Relaxed structures from a DFT study of these cases:
- 3-hexyne adsorbed on bare Pt(111)
- the reaction hexyne → C6H9* + H* (by C-H scission; hexyne = 3-hexyne) on bare Pt(111)

They can include metastable forms and reference structures, such as a clean host or a free molecule. Learned potentials proposed many of the starting structures, and made any amorphous part.

A slab (C6H10Pt64), relaxed in r2SCAN+rVV10 with the first 32 atoms held:
80
Lattice="11.1024 0 0 -5.5512 9.615 0 0 0 30" pbc="T T F"
Pt 0 1.602 6
Pt 2.776 1.602 6
Pt 5.551 1.602 6
Pt 8.327 1.602 6
Pt -1.388 4.006 6
Pt 1.388 4.006 6
Pt 4.163 4.006 6
Pt 6.939 4.006 6
Pt -2.776 6.41 6
Pt 0 6.41 6
Pt 2.776 6.41 6
Pt 5.551 6.41 6
Pt -4.163 8.814 6
Pt -1.388 8.814 6
Pt 1.388 8.814 6
Pt 4.163 8.814 6
Pt 1.388 0.801 8.266
Pt 4.163 0.801 8.266
Pt 6.939 0.801 8.266
Pt 9.715 0.801 8.266
Pt 0 3.205 8.266
Pt 2.776 3.205 8.266
Pt 5.551 3.205 8.266
Pt 8.327 3.205 8.266
Pt -1.388 5.609 8.266
Pt 1.388 5.609 8.266
Pt 4.163 5.609 8.266
Pt 6.939 5.609 8.266
Pt -2.776 8.012 8.266
Pt 0 8.012 8.266
Pt 2.776 8.012 8.266
Pt 5.551 8.012 8.266
Pt 0.017 0.012 10.505
Pt 5.573 0.003 10.539
Pt -1.369 2.412 10.505
Pt 1.399 2.41 10.492
Pt 4.178 2.414 10.497
Pt 6.969 2.417 10.499
Pt -2.75 4.821 10.507
Pt 2.792 4.816 10.497
Pt 5.575 4.821 10.509
Pt 0.02 4.856 10.538
Pt -4.139 7.227 10.508
Pt -1.365 7.224 10.533
Pt 1.401 7.229 10.539
Pt 4.19 7.23 10.499
Pt -2.723 9.608 10.539
Pt 2.749 9.599 10.594
Pt 0.045 1.628 12.801
Pt 2.803 1.649 12.787
Pt 5.605 1.702 12.751
Pt 8.394 1.655 12.808
Pt -1.334 4.03 12.798
Pt 1.442 4.006 12.787
Pt 4.216 4.037 12.79
Pt 6.999 4.048 12.798
Pt -2.74 6.43 12.791
Pt 2.889 6.407 12.752
Pt 5.617 6.441 12.799
Pt -4.116 8.848 12.799
Pt 4.242 8.846 12.808
Pt 0.063 6.381 12.886
Pt -1.382 8.883 12.887
Pt 1.49 8.873 12.984
C 0.556 7.525 14.458
C -0.145 8.737 14.458
H 5.258 1.092 15.267
H 2.207 6.438 15.263
C 5.242 0.055 15.623
C 1.288 6.917 15.621
H 0.196 5.046 15.679
H -2.473 9.609 15.709
C 0.426 5.881 16.345
H 1.591 7.716 16.306
H 0.546 9.551 16.298
C -1.622 9.408 16.364
H -0.518 6.313 16.68
H -1.69 8.37 16.695
H 3.857 0.441 17.239
H 0.959 5.496 17.216

A slab (C6H10Pt64), relaxed in r2SCAN+rVV10 with the first 32 atoms held:
80
Lattice="11.1024 0 0 -5.5512 9.615 0 0 0 30" pbc="T T F"
Pt 0 1.602 6
Pt 2.776 1.602 6
Pt 5.551 1.602 6
Pt 8.327 1.602 6
Pt -1.388 4.006 6
Pt 1.388 4.006 6
Pt 4.163 4.006 6
Pt 6.939 4.006 6
Pt -2.776 6.41 6
Pt 0 6.41 6
Pt 2.776 6.41 6
Pt 5.551 6.41 6
Pt -4.163 8.814 6
Pt -1.388 8.814 6
Pt 1.388 8.814 6
Pt 4.163 8.814 6
Pt 1.388 0.801 8.266
Pt 4.163 0.801 8.266
Pt 6.939 0.801 8.266
Pt 9.715 0.801 8.266
Pt 0 3.205 8.266
Pt 2.776 3.205 8.266
Pt 5.551 3.205 8.266
Pt 8.327 3.205 8.266
Pt -1.388 5.609 8.266
Pt 1.388 5.609 8.266
Pt 4.163 5.609 8.266
Pt 6.939 5.609 8.266
Pt -2.776 8.012 8.266
Pt 0 8.012 8.266
Pt 2.776 8.012 8.266
Pt 5.551 8.012 8.266
Pt 2.743 0.011 10.497
Pt 5.536 0.007 10.495
Pt 8.316 0.007 10.49
Pt 11.083 0.008 10.506
Pt 1.361 2.415 10.507
Pt 4.138 2.414 10.508
Pt 6.922 2.411 10.497
Pt -1.409 2.455 10.544
Pt -0.026 4.818 10.536
Pt 2.749 4.822 10.505
Pt 5.525 4.823 10.497
Pt 8.314 4.824 10.545
Pt -1.412 7.209 10.542
Pt 1.334 7.202 10.538
Pt 4.146 7.221 10.504
Pt -4.136 7.192 10.591
Pt 6.826 3.997 12.749
Pt -1.441 8.903 12.748
Pt -0.055 1.623 12.798
Pt 2.713 1.636 12.797
Pt 5.493 1.625 12.785
Pt 8.274 1.598 12.787
Pt 1.35 4.023 12.79
Pt 4.092 4.032 12.792
Pt 2.729 6.44 12.796
Pt 5.473 6.44 12.803
Pt 4.118 8.837 12.8
Pt -4.229 8.857 12.807
Pt 1.361 8.857 12.783
Pt -1.453 3.979 12.909
Pt -0.003 6.478 12.887
Pt -2.878 6.459 13.002
C -1.896 5.116 14.5
C -1.232 6.347 14.467
H 6.664 3.824 15.095
H -0.369 8.085 15.35
H -2.833 8.482 15.461
C -1.043 7.276 15.64
C -2.469 4.48 15.744
H 6.689 5.469 15.742
H 8.996 3.449 15.779
C 7.113 4.471 15.864
C -2.329 7.869 16.214
H -0.517 6.694 16.409
H -3.029 7.099 16.54
H -2.036 4.999 16.606
H 6.815 4.07 16.835
H -2.092 8.502 17.07

A slab (C6H10Pt64), relaxed in r2SCAN+rVV10 with the first 32 atoms held:
80
Lattice="11.1024 0 0 -5.5512 9.615 0 0 0 30" pbc="T T F"
Pt 0 1.602 6
Pt 2.776 1.602 6
Pt 5.551 1.602 6
Pt 8.327 1.602 6
Pt -1.388 4.006 6
Pt 1.388 4.006 6
Pt 4.163 4.006 6
Pt 6.939 4.006 6
Pt -2.776 6.41 6
Pt 0 6.41 6
Pt 2.776 6.41 6
Pt 5.551 6.41 6
Pt -4.163 8.814 6
Pt -1.388 8.814 6
Pt 1.388 8.814 6
Pt 4.163 8.814 6
Pt 1.388 0.801 8.266
Pt 4.163 0.801 8.266
Pt 6.939 0.801 8.266
Pt 9.715 0.801 8.266
Pt 0 3.205 8.266
Pt 2.776 3.205 8.266
Pt 5.551 3.205 8.266
Pt 8.327 3.205 8.266
Pt -1.388 5.609 8.266
Pt 1.388 5.609 8.266
Pt 4.163 5.609 8.266
Pt 6.939 5.609 8.266
Pt -2.776 8.012 8.266
Pt 0 8.012 8.266
Pt 2.776 8.012 8.266
Pt 5.551 8.012 8.266
Pt 0.008 0.019 10.487
Pt 8.325 0.021 10.486
Pt -1.387 2.433 10.496
Pt 1.39 2.422 10.506
Pt 4.166 2.422 10.508
Pt 6.94 2.422 10.507
Pt -2.776 4.846 10.542
Pt 0.005 4.846 10.54
Pt 2.778 4.823 10.51
Pt 5.551 4.822 10.511
Pt -4.152 7.216 10.532
Pt -1.388 7.229 10.533
Pt 1.381 7.221 10.527
Pt 4.165 7.232 10.503
Pt 2.803 0.005 10.552
Pt 5.524 0.006 10.554
Pt 0.003 1.647 12.794
Pt 8.334 1.647 12.794
Pt 2.774 1.653 12.793
Pt 5.557 1.655 12.798
Pt -1.383 4.001 12.793
Pt 1.396 4.037 12.805
Pt 4.165 4.037 12.802
Pt 6.936 4.034 12.804
Pt 2.799 6.437 12.797
Pt 5.53 6.438 12.798
Pt -4.226 8.881 12.759
Pt 1.459 8.887 12.757
Pt 4.167 8.851 12.788
Pt -2.796 6.403 12.896
Pt 0.025 6.409 12.88
Pt -1.38 8.866 12.965
C -0.682 7.453 14.45
C -2.089 7.396 14.48
H 1.817 0.015 15.287
H 1.078 8.319 15.299
H -3.912 7.191 15.559
C 0.199 7.753 15.629
H 1.288 5.88 15.663
C -2.935 7.656 15.7
C -3.124 9.133 16.048
H 3.377 0.052 16.102
C 0.648 6.466 16.325
H -0.352 8.393 16.327
H -2.445 7.135 16.532
H -0.206 5.843 16.599
H -3.635 9.224 17.008
H 1.207 6.707 17.23

A slab (C6H10Pt64), relaxed in r2SCAN+rVV10 with the first 32 atoms held:
80
Lattice="11.1024 0 0 -5.5512 9.615 0 0 0 30" pbc="T T F"
Pt 0 1.602 6
Pt 2.776 1.602 6
Pt 5.551 1.602 6
Pt 8.327 1.602 6
Pt -1.388 4.006 6
Pt 1.388 4.006 6
Pt 4.163 4.006 6
Pt 6.939 4.006 6
Pt -2.776 6.41 6
Pt 0 6.41 6
Pt 2.776 6.41 6
Pt 5.551 6.41 6
Pt -4.163 8.814 6
Pt -1.388 8.814 6
Pt 1.388 8.814 6
Pt 4.163 8.814 6
Pt 1.388 0.801 8.266
Pt 4.163 0.801 8.266
Pt 6.939 0.801 8.266
Pt 9.715 0.801 8.266
Pt 0 3.205 8.266
Pt 2.776 3.205 8.266
Pt 5.551 3.205 8.266
Pt 8.327 3.205 8.266
Pt -1.388 5.609 8.266
Pt 1.388 5.609 8.266
Pt 4.163 5.609 8.266
Pt 6.939 5.609 8.266
Pt -2.776 8.012 8.266
Pt 0 8.012 8.266
Pt 2.776 8.012 8.266
Pt 5.551 8.012 8.266
Pt 0.018 0.014 10.505
Pt 5.57 0.003 10.549
Pt -1.372 2.414 10.505
Pt 1.398 2.411 10.488
Pt 4.181 2.415 10.496
Pt 6.967 2.42 10.5
Pt -2.751 4.825 10.507
Pt 2.79 4.819 10.495
Pt 5.575 4.825 10.507
Pt 0.018 4.859 10.533
Pt -4.139 7.23 10.507
Pt -1.366 7.231 10.538
Pt 1.401 7.236 10.539
Pt 4.191 7.235 10.498
Pt -2.717 9.606 10.547
Pt 2.745 9.604 10.594
Pt 2.889 6.415 12.747
Pt 0.038 1.635 12.801
Pt 2.791 1.658 12.772
Pt 5.611 1.701 12.754
Pt 8.392 1.659 12.813
Pt -1.337 4.037 12.798
Pt 1.438 4.015 12.782
Pt 4.216 4.045 12.782
Pt 6.998 4.055 12.798
Pt -2.741 6.437 12.792
Pt 5.617 6.449 12.798
Pt -4.12 8.853 12.8
Pt 4.236 8.853 12.808
Pt 0.061 6.388 12.871
Pt -1.388 8.894 12.933
Pt 1.486 8.877 13
C 0.581 7.527 14.44
C -0.185 8.702 14.517
H 5.128 1.928 15.163
H 2.21 6.373 15.212
H 3.55 1.161 15.392
C 1.321 6.895 15.587
H 0.156 5.073 15.688
C 4.568 1.216 15.786
C -0.314 9.472 15.803
H 0.692 9.566 16.228
C 0.431 5.905 16.341
H 1.678 7.684 16.259
H -0.866 8.805 16.48
H -0.491 6.377 16.685
H 4.528 1.627 16.797
H 0.96 5.509 17.208

A slab (C6H10Pt64), relaxed in r2SCAN+rVV10 with the first 32 atoms held:
80
Lattice="11.1024 0 0 -5.5512 9.615 0 0 0 30" pbc="T T F"
Pt 0 1.602 6
Pt 2.776 1.602 6
Pt 5.551 1.602 6
Pt 8.327 1.602 6
Pt -1.388 4.006 6
Pt 1.388 4.006 6
Pt 4.163 4.006 6
Pt 6.939 4.006 6
Pt -2.776 6.41 6
Pt 0 6.41 6
Pt 2.776 6.41 6
Pt 5.551 6.41 6
Pt -4.163 8.814 6
Pt -1.388 8.814 6
Pt 1.388 8.814 6
Pt 4.163 8.814 6
Pt 1.388 0.801 8.266
Pt 4.163 0.801 8.266
Pt 6.939 0.801 8.266
Pt 9.715 0.801 8.266
Pt 0 3.205 8.266
Pt 2.776 3.205 8.266
Pt 5.551 3.205 8.266
Pt 8.327 3.205 8.266
Pt -1.388 5.609 8.266
Pt 1.388 5.609 8.266
Pt 4.163 5.609 8.266
Pt 6.939 5.609 8.266
Pt -2.776 8.012 8.266
Pt 0 8.012 8.266
Pt 2.776 8.012 8.266
Pt 5.551 8.012 8.266
Pt 1.385 2.383 10.504
Pt 4.161 2.376 10.506
Pt 6.94 2.375 10.508
Pt 9.715 2.383 10.505
Pt 2.772 4.777 10.498
Pt 5.55 4.781 10.509
Pt 8.329 4.775 10.499
Pt -1.38 7.191 10.539
Pt 1.377 7.193 10.544
Pt 4.163 7.193 10.5
Pt 6.937 7.194 10.498
Pt -2.744 9.574 10.536
Pt 0 9.589 10.535
Pt 2.741 9.571 10.543
Pt 5.549 9.602 10.492
Pt -0.002 4.84 10.589
Pt 2.769 1.546 12.797
Pt 8.333 1.548 12.799
Pt -0.001 1.552 12.8
Pt 5.548 1.563 12.79
Pt -1.4 3.926 12.807
Pt 1.394 3.926 12.802
Pt 4.165 3.936 12.796
Pt 6.931 3.934 12.798
Pt -2.837 6.314 12.753
Pt 2.83 6.322 12.756
Pt 5.548 6.349 12.791
Pt -4.191 8.769 12.787
Pt 4.192 8.768 12.79
Pt -1.448 8.77 12.879
Pt 1.449 8.781 12.903
Pt -0.003 6.297 12.988
C -0.697 7.76 14.449
C 0.7 7.83 14.487
H 2.455 5.668 15.259
H -2.458 6.884 15.29
C -1.58 7.447 15.626
H 2.49 8.106 15.606
C 1.539 7.581 15.716
H -2.648 9.33 15.664
C 1.81 6.109 16.027
H 0.89 5.521 16.054
H -1.029 6.799 16.317
C -2.029 8.728 16.332
H 1.009 8.045 16.556
H -1.174 9.337 16.631
H 2.317 6.019 16.989
H -2.61 8.482 17.222

A slab (C6H10Pt64), relaxed in r2SCAN+rVV10 with the first 32 atoms held:
80
Lattice="11.1024 0 0 -5.5512 9.615 0 0 0 30" pbc="T T F"
Pt 0 1.602 6
Pt 2.776 1.602 6
Pt 5.551 1.602 6
Pt 8.327 1.602 6
Pt -1.388 4.006 6
Pt 1.388 4.006 6
Pt 4.163 4.006 6
Pt 6.939 4.006 6
Pt -2.776 6.41 6
Pt 0 6.41 6
Pt 2.776 6.41 6
Pt 5.551 6.41 6
Pt -4.163 8.814 6
Pt -1.388 8.814 6
Pt 1.388 8.814 6
Pt 4.163 8.814 6
Pt 1.388 0.801 8.266
Pt 4.163 0.801 8.266
Pt 6.939 0.801 8.266
Pt 9.715 0.801 8.266
Pt 0 3.205 8.266
Pt 2.776 3.205 8.266
Pt 5.551 3.205 8.266
Pt 8.327 3.205 8.266
Pt -1.388 5.609 8.266
Pt 1.388 5.609 8.266
Pt 4.163 5.609 8.266
Pt 6.939 5.609 8.266
Pt -2.776 8.012 8.266
Pt 0 8.012 8.266
Pt 2.776 8.012 8.266
Pt 5.551 8.012 8.266
Pt 0.037 0.003 10.524
Pt 8.338 0.012 10.478
Pt -1.375 2.421 10.487
Pt 1.397 2.419 10.502
Pt 4.172 2.417 10.517
Pt 6.944 2.417 10.516
Pt -2.785 4.84 10.534
Pt 0.009 4.843 10.535
Pt 2.793 4.813 10.515
Pt 5.558 4.821 10.52
Pt -1.381 7.225 10.526
Pt 1.384 7.216 10.525
Pt 4.17 7.227 10.501
Pt 5.522 0.014 10.552
Pt -4.151 7.236 10.558
Pt -2.76 9.605 10.581
Pt 0.011 1.637 12.793
Pt 2.773 1.633 12.778
Pt 5.576 1.601 12.833
Pt 8.369 1.621 12.786
Pt -1.367 3.988 12.781
Pt 1.4 4.026 12.8
Pt 6.985 4.039 12.833
Pt 4.139 4.051 12.838
Pt 2.807 6.435 12.796
Pt 5.547 6.444 12.792
Pt 4.175 8.842 12.79
Pt 1.474 8.869 12.752
Pt -2.771 6.391 12.861
Pt 0.04 6.394 12.895
Pt -1.354 8.846 12.949
Pt -4.227 8.874 12.963
H 5.548 3.231 13.703
C -2.085 7.437 14.427
C -0.681 7.416 14.469
C -4.065 8.878 15.021
H 1.839 0.266 15.266
H 1.126 8.123 15.355
H 6.041 8.73 15.438
C -3.07 7.817 15.494
C 0.168 7.699 15.671
H -3.602 6.903 15.775
H 0.946 5.688 15.864
H -0.334 8.454 16.289
H -2.537 8.171 16.388
C 0.4 6.415 16.47
H -0.547 5.96 16.767
H 0.98 6.629 17.368
